Relaxed surfaces of Zr3BN (Cmcm)

Miller indices refer to the conventional cell with roughly a = 3.4 Å, b = 10.8 Å, c = 8.4 Å. A slab's termination, or an adsorbate's site, needn't be the most stable one. Unless it was free, the lattice is the bulk crystal's, which may come from another functional.

A (134) slab (14 B, 14 N and 42 Zr atoms), relaxed in r2SCAN:
70
Lattice="7.3508 0 0 1.8349 12.8679 0 0 0 26.9996" pbc="T T F"
Zr 5.236 10.105 7.674
Zr 7.088 7.406 7.932
B 7.483 10.53 7.894
Zr 2.309 11.262 8.564
N 4.576 11.878 8.661
N 6.95 5.526 8.785
Zr 6.751 12.376 9.077
Zr 2.929 8.24 9.183
B 5.355 8.373 9.298
Zr 4.934 5.702 9.452
Zr 7.064 3.459 9.717
Zr 2.106 0.721 9.956
B 7.104 0.863 10.03
Zr 7.417 9.529 10.113
N 4.991 3.668 10.277
N 2.278 9.996 10.338
Zr 4.493 10.527 10.622
Zr 7.964 6.383 10.66
B 3.029 6.579 10.85
Zr 2.819 3.73 10.891
Zr 4.989 1.58 11.26
B 6.605 11.727 11.468
Zr 1.695 11.825 11.563
Zr 5.151 7.677 11.7
N 2.735 1.708 11.844
N 7.391 8.133 11.97
B 0.711 4.442 12.084
Zr 2.22 8.699 12.216
Zr 5.635 4.525 12.283
Zr 0.509 1.907 12.388
Zr 4.5 12.537 12.91
B 4.334 9.914 13.148
Zr 2.864 5.739 13.194
Zr 6.753 9.955 13.179
N 5.054 6.289 13.5
N 2.296 12.723 13.5
Zr 3.356 2.624 13.82
Zr 7.245 6.84 13.805
B 5.775 2.665 13.851
Zr 5.609 0.042 14.089
Zr 2.249 10.672 14.612
Zr 4.474 8.054 14.716
Zr 7.888 3.88 14.784
B 2.047 8.137 14.916
N 2.718 4.446 15.03
N 7.373 10.871 15.156
Zr 4.957 4.902 15.3
Zr 1.063 0.754 15.437
B 3.504 0.852 15.531
Zr 5.12 10.999 15.74
Zr 7.29 8.849 16.109
B 7.08 6 16.15
Zr 2.145 6.196 16.339
Zr 5.616 2.052 16.378
N 0.48 2.583 16.661
N 5.118 8.911 16.722
Zr 2.691 3.05 16.887
B 3.005 11.716 16.97
Zr 8.002 11.858 17.044
Zr 3.045 9.12 17.283
Zr 5.174 6.877 17.548
B 4.754 4.206 17.702
Zr 7.179 4.339 17.817
Zr 3.358 0.203 17.922
N 3.159 7.053 18.215
N 5.532 0.701 18.339
Zr 0.449 1.317 18.435
B 2.626 2.049 19.106
Zr 3.021 5.173 19.068
Zr 4.872 2.474 19.326

A (023) slab (20 B, 20 N and 60 Zr atoms), relaxed in r2SCAN:
100
Lattice="6.7093 0 0 1.6773 18.1196 0 0 0 27.3625" pbc="T T F"
N 1.678 16.293 7.937
Zr 1.676 4.569 8.634
Zr 5.034 4.57 8.635
Zr 1.677 7.834 8.636
Zr 5.031 7.833 8.635
N 3.354 9.278 8.619
N 6.71 9.277 8.618
B 3.367 12.647 8.689
B 6.697 12.647 8.691
Zr 3.295 17.215 8.748
Zr 6.77 17.215 8.747
Zr 3.354 1.834 8.77
Zr 6.71 1.845 8.792
Zr 1.678 10.883 8.856
Zr 5.032 10.886 8.853
Zr 5.032 14.252 8.902
Zr 1.678 14.354 8.86
B 3.355 6.039 9.578
B 6.71 6.042 9.574
N 5.035 2.828 9.949
N 1.674 2.829 9.95
B 5.032 17.684 10.748
B 1.677 17.674 10.769
Zr 3.352 9.162 10.967
Zr 6.711 9.164 10.967
Zr 3.347 12.635 11.018
Zr 6.717 12.634 11.018
N 1.678 14.223 11.119
N 5.032 14.186 11.114
Zr 3.355 3.845 11.152
Zr 6.709 3.85 11.162
Zr 3.368 15.774 11.334
Zr 6.696 15.773 11.335
Zr 1.682 1.146 11.433
Zr 5.027 1.146 11.433
Zr 1.676 6.488 11.391
Zr 5.033 6.49 11.392
B 1.677 10.77 11.697
B 5.032 10.755 11.734
N 3.355 7.576 12.522
N 6.709 7.576 12.521
B 1.679 4.316 13.156
B 5.03 4.316 13.159
Zr 1.679 14.039 13.386
Zr 5.031 14.043 13.377
Zr 5.032 17.479 13.447
Zr 1.677 17.482 13.455
Zr 5.034 8.634 13.646
N 1.677 0.896 13.681
N 5.032 0.896 13.681
Zr 1.675 8.626 13.651
Zr 3.357 11.286 13.711
Zr 6.708 11.278 13.717
Zr 3.355 2.43 13.908
Zr 6.709 2.433 13.915
Zr 3.353 5.873 13.977
Zr 6.711 5.869 13.985
B 3.353 15.595 14.206
B 6.712 15.596 14.204
N 1.677 12.336 14.84
N 5.032 12.336 14.841
B 6.709 9.157 15.628
B 3.355 9.142 15.665
Zr 1.673 0.646 15.929
Zr 5.037 0.646 15.929
Zr 1.664 4.137 16.029
Zr 5.045 4.139 16.028
Zr 3.356 13.423 15.971
Zr 6.708 13.421 15.97
N 3.354 5.689 16.243
N 6.709 5.726 16.249
Zr 1.677 16.066 16.21
Zr 5.033 16.062 16.201
Zr 1.685 7.277 16.345
Zr 5.024 7.278 16.344
Zr 5.03 10.748 16.395
Zr 1.68 10.75 16.396
B 3.355 2.238 16.593
B 6.709 2.228 16.615
N 3.358 17.083 17.412
N 6.706 17.084 17.413
B 1.677 13.873 17.784
B 5.032 13.87 17.788
Zr 3.354 5.558 18.502
Zr 6.709 5.66 18.46
Zr 3.354 9.029 18.507
Zr 6.709 9.026 18.51
Zr 1.736 2.697 18.615
Zr 4.971 2.697 18.616
Zr 1.678 18.078 18.592
Zr 5.032 18.067 18.571
B 1.665 7.265 18.673
B 5.045 7.265 18.672
N 1.678 10.634 18.743
N 5.031 10.635 18.745
Zr 3.355 12.078 18.726
Zr 6.71 12.079 18.728
Zr 3.356 15.343 18.728
Zr 6.707 15.342 18.727
N 3.354 3.619 19.426

A (021) slab (12 B, 12 N and 36 Zr atoms), relaxed in r2SCAN:
60
Lattice="3.3546 0 0 0 19.861 0 0 0 28.5343" pbc="T T F"
Zr 1.677 1.988 8.102
Zr 0 5.994 8.294
Zr 0 11.703 8.356
Zr 1.677 15.776 8.405
N 0 0.799 8.517
B 0 3.686 8.807
B 1.677 13.207 9.011
Zr 1.677 8.792 9.343
Zr 0 18.702 9.312
N 1.677 6.505 9.573
N 0 16.332 9.686
Zr 1.677 4.323 10.287
Zr 0 14.173 10.423
Zr 0 1.636 10.809
B 0 9.559 10.889
B 1.677 19.251 10.984
Zr 1.677 11.604 11.057
Zr 0 6.867 11.18
Zr 1.677 16.72 11.232
N 1.677 2.837 11.937
N 0 12.814 12.138
Zr 1.677 9.021 12.725
Zr 0 18.887 12.75
Zr 0 4.09 12.883
B 1.677 6.12 13.105
Zr 1.677 14.063 13.065
B 0 16.091 13.239
Zr 1.677 1.548 13.733
Zr 0 11.503 13.901
N 0 9.302 14.267
N 1.677 19.233 14.267
Zr 0 7.102 14.633
Zr 1.677 17.057 14.802
B 0 2.513 15.295
B 1.677 12.485 15.429
Zr 1.677 4.542 15.469
Zr 0 14.515 15.651
Zr 1.677 9.583 15.809
Zr 0 19.579 15.784
N 0 5.791 16.396
N 1.677 15.768 16.597
Zr 1.677 1.884 17.302
Zr 0 11.738 17.354
Zr 1.677 7.001 17.478
B 0 9.045 17.646
B 1.677 19.214 17.551
Zr 0 16.969 17.725
Zr 0 4.432 18.111
Zr 1.677 14.282 18.247
N 0 2.273 18.849
N 1.677 12.1 18.962
Zr 1.677 9.813 19.191
Zr 0 19.764 19.223
B 1.677 5.397 19.523
B 0 14.919 19.728
N 0 17.806 20.017
Zr 1.677 2.828 20.13
Zr 0 6.902 20.179
Zr 0 12.611 20.24
Zr 1.677 16.617 20.433

A (133) slab (12 B, 12 N and 36 Zr atoms), relaxed in r2SCAN with the first 25 atoms held:
60
Lattice="7.3508 0 0 -0.4615 11.1231 0 0 0 26.1248" pbc="T T F"
N 2.758 3.059 11.224
B 0.737 5.882 11.176
Zr 5.657 5.87 11.19
B 4.779 0.236 11.272
Zr 7.21 0.248 11.259
Zr 0.55 3.332 11.766
Zr 2.846 7.241 11.943
N 5.054 7.814 12.143
Zr -0.088 8.387 12.344
Zr 2.67 1.172 12.52
Zr 3.36 4.257 13.028
B 5.791 4.269 13.014
N 0.462 1.446 13.062
B 2.021 9.746 13.11
Zr 4.452 9.758 13.097
Zr 5.604 1.719 13.605
Zr 0.55 5.628 13.781
N 2.758 6.201 13.981
Zr 4.966 6.774 14.182
Zr -0.088 10.683 14.358
Zr 1.064 2.644 14.866
B 3.495 2.656 14.852
B -0.275 8.133 14.949
Zr 2.156 8.145 14.935
N 5.054 10.956 14.9
Zr 2.941 9.154 7.66
B 5.189 9.449 7.791
Zr 5.048 6.771 8.211
Zr 0.006 10.361 8.38
N 2.278 11.044 8.414
Zr 4.944 0.444 8.77
Zr 7.001 4.231 8.862
N 4.995 4.771 9.319
Zr 0.665 7.442 9.375
Zr 2.107 1.778 9.466
B 7.094 1.902 9.475
B 3.105 7.625 9.489
Zr 2.853 4.937 9.925
Zr 5.125 8.929 10.186
N 0 9.382 10.315
Zr 2.194 9.968 10.53
Zr 4.965 2.809 10.669
Zr 3.29 0.086 15.45
Zr 5.632 4.049 15.594
N 0.466 4.617 15.823
Zr 2.679 5.123 15.969
Zr 4.954 9.083 16.168
B 1.151 1.065 16.691
Zr 6.145 1.099 16.652
B 4.739 6.355 16.665
Zr -0.178 6.586 16.848
N 2.815 9.23 16.787
Zr 3.339 2.41 17.342
Zr 0.775 9.729 17.303
N 5.52 2.969 17.689
Zr 0.463 3.564 17.739
Zr 2.679 7.375 17.971
N 0.732 7.905 18.237
B 2.641 4.429 18.318
Zr 4.863 4.837 18.477

A (023) slab (10 B, 10 N and 30 Zr atoms), relaxed in r2SCAN with the first 17 atoms held:
50
Lattice="3.3546 0 0 1.6773 18.1196 0 0 0 26.7013" pbc="T T F"
Zr 3.355 3.855 11.143
N 1.677 14.262 11.209
Zr 1.677 6.549 11.274
Zr 1.677 1.128 11.446
Zr 3.355 15.812 11.38
B 1.677 10.838 11.784
N 3.355 7.579 12.445
B 1.677 4.32 13.106
Zr 1.677 14.03 13.444
Zr 1.677 17.466 13.51
Zr 1.677 8.609 13.616
N 1.677 0.896 13.681
Zr 3.355 11.303 13.747
Zr 3.355 2.446 13.853
Zr 3.355 5.882 13.918
B 3.355 15.592 14.256
N 1.677 12.333 14.917
N 1.677 16.26 7.911
Zr 1.678 4.601 8.591
Zr 1.677 7.908 8.597
N 3.355 9.348 8.606
Zr 3.355 17.154 8.64
Zr 3.355 1.942 8.746
B 3.355 12.684 8.735
Zr 1.677 10.966 8.826
Zr 1.677 14.394 8.916
B 3.355 6.083 9.477
N 1.677 2.828 9.928
B 1.677 17.646 10.872
Zr 3.354 9.242 10.963
Zr 3.355 12.697 11.06
B 3.355 9.17 15.61
Zr 1.677 0.651 15.929
Zr 1.677 4.122 16.035
Zr 3.355 13.429 16.035
N 3.355 5.706 16.198
Zr 1.677 16.066 16.244
Zr 1.678 7.287 16.3
Zr 1.677 10.736 16.418
B 3.355 2.191 16.754
N 3.355 17.093 17.443
B 1.677 13.918 17.848
Zr 3.355 5.666 18.415
Zr 3.355 0.106 18.529
Zr 3.355 9.017 18.483
Zr 1.677 2.611 18.566
B 1.678 7.262 18.642
N 1.678 10.638 18.764
Zr 3.355 12.072 18.764
Zr 3.354 15.378 18.764

A (131) slab (10 B, 10 N and 30 Zr atoms), relaxed in r2SCAN with the first 19 atoms held:
50
Lattice="7.3508 0 0 2.2964 8.711 0 0 0 25.9994" pbc="T T F"
Zr 7.724 1.87 11.337
B 3.495 7.817 11.335
N 5.516 1.266 11.397
Zr 4.914 3.431 11.441
Zr 8.415 7.812 11.353
Zr 3.308 0.662 11.457
B 2.483 3.426 11.458
Zr 7.724 4.802 12.194
N 5.516 5.279 12.57
Zr 3.308 5.755 12.946
N 3.219 0.58 13.744
Zr 5.428 1.184 13.684
Zr 6.118 7.126 13.7
B 8.549 7.131 13.683
Zr 2.617 2.745 13.788
B 7.537 2.74 13.805
Zr 3.308 8.687 13.804
Zr 5.428 4.115 14.541
N 3.219 4.592 14.917
Zr 4.701 6.173 7.655
N 2.78 6.803 8.016
Zr 7.958 7.032 8.302
B 5.829 8.334 8.76
N 7.749 2.001 9
Zr 2.632 2.637 9.146
Zr 7.148 4.101 9.113
Zr 3.347 8.595 9.062
Zr 5.549 1.288 9.185
B 4.771 4.334 9.167
Zr 2.677 5.503 9.904
N 7.792 5.961 10.196
Zr 5.59 6.426 10.566
Zr 8.367 5.076 15.247
Zr 3.157 0.49 16.022
Zr 3.802 6.436 15.985
B 6.25 6.444 16.015
Zr 8.375 8.025 16.124
N 3.222 8.615 16.08
Zr 7.706 2.101 16.193
B 5.26 2.032 16.252
Zr 3.173 3.442 16.932
N 8.307 3.979 17.234
Zr 6.081 4.441 17.524
B 3.875 5.795 18.246
Zr 8.863 5.779 18.305
Zr 3.198 8.424 18.258
B 3.059 0.735 18.411
Zr 6.063 7.229 18.38
Zr 5.271 1.227 18.488
N 8.268 7.897 18.464

A (110) slab (8 B, 8 N and 24 Zr atoms), relaxed in r2SCAN:
40
Lattice="5.6149 0 0 0 8.3607 0 0 0 26.937" pbc="T T F"
Zr 0.914 4.684 7.741
Zr 0.914 7.857 7.741
B 1.721 2.09 8.12
Zr 3.91 6.271 8.441
N 4.68 4.238 8.714
N 4.68 8.304 8.714
Zr 5.234 2.09 8.947
B 1.714 6.271 9.397
Zr 2.708 0.536 9.797
Zr 2.708 3.644 9.797
Zr 5.495 4.738 10.769
Zr 5.495 7.803 10.769
B 0.921 2.09 11.059
Zr 2.838 6.271 11.607
N 3.599 4.185 11.881
N 3.599 8.356 11.881
Zr 4.371 2.09 12.102
B 0.673 6.271 12.674
Zr 1.72 0.558 13.03
Zr 1.72 3.623 13.03
Zr 4.499 4.738 13.907
Zr 4.499 7.803 13.907
B 5.546 2.09 14.263
Zr 1.849 6.271 14.835
N 2.62 0.005 15.056
N 2.62 4.176 15.056
Zr 3.381 2.09 15.33
B 5.298 6.271 15.878
Zr 0.724 0.558 16.168
Zr 0.724 3.623 16.168
Zr 3.511 4.716 17.14
Zr 3.511 7.825 17.14
B 4.505 2.09 17.54
Zr 0.985 6.271 17.99
N 1.539 0.057 18.223
N 1.539 4.123 18.223
Zr 2.309 2.09 18.496
B 4.498 6.271 18.817
Zr 5.305 0.504 19.196
Zr 5.305 3.677 19.196

A (151) slab (12 B, 12 N and 36 Zr atoms), relaxed in r2SCAN with the first 25 atoms held:
60
Lattice="9.0086 0 0 -3.123 9.4496 0 0 0 25.5159" pbc="T T F"
Zr 6.408 7.408 10.835
B 1.315 0.457 10.954
N 6.51 5.129 11.031
B 5.82 0.351 11.108
Zr 6.612 2.849 11.227
Zr 0.234 8.345 11.48
Zr 3.321 7.521 11.674
N 1.381 6.411 11.914
Zr -0.559 5.301 12.153
Zr 2.528 4.477 12.348
Zr 8.282 0.523 12.6
B 0.066 3.021 12.719
N 5.261 7.693 12.796
B 4.57 2.916 12.873
Zr 5.363 5.414 12.993
Zr 2.108 1.46 13.245
Zr 5.195 0.635 13.44
N 0.132 8.975 13.679
Zr -1.808 7.866 13.918
Zr 1.279 7.041 14.113
Zr 7.033 3.088 14.366
B -1.183 5.586 14.485
N 7.135 0.808 14.562
B 3.321 5.48 14.639
Zr 4.114 7.978 14.758
Zr 4.858 6.977 7.635
B 5.283 4.538 7.821
Zr 2.935 3.25 8.042
Zr 5.826 2.356 8.239
N 3.824 1.337 8.334
N 6.011 8.409 8.405
Zr 1.927 0.004 8.704
Zr 1.843 8.861 8.874
Zr -1.481 4.875 9.027
B -0.116 7.435 9.239
N 7.683 2.641 9.264
B 3.549 7.113 9.422
Zr 7.815 0.26 9.482
Zr 1.502 5.808 9.764
Zr 4.554 4.89 10.034
N 2.629 3.823 10.117
Zr 0.644 2.751 10.281
Zr 3.736 1.876 10.623
Zr 0.913 4.048 14.959
Zr 3.992 3.166 15.329
N 2.004 2.091 15.504
Zr 0.073 1.024 15.565
Zr 3.106 0.102 15.819
Zr 5.805 5.631 16.109
B -2.313 8.165 16.173
N 5.969 3.297 16.318
B 1.814 8.06 16.354
Zr 6.098 1.009 16.552
Zr -0.361 6.519 16.666
Zr 2.677 5.913 16.861
N 0.826 4.629 17.239
Zr 7.809 3.586 17.345
Zr 1.7 2.712 17.56
B 8.461 1.437 17.816
Zr 5.266 8.483 17.843
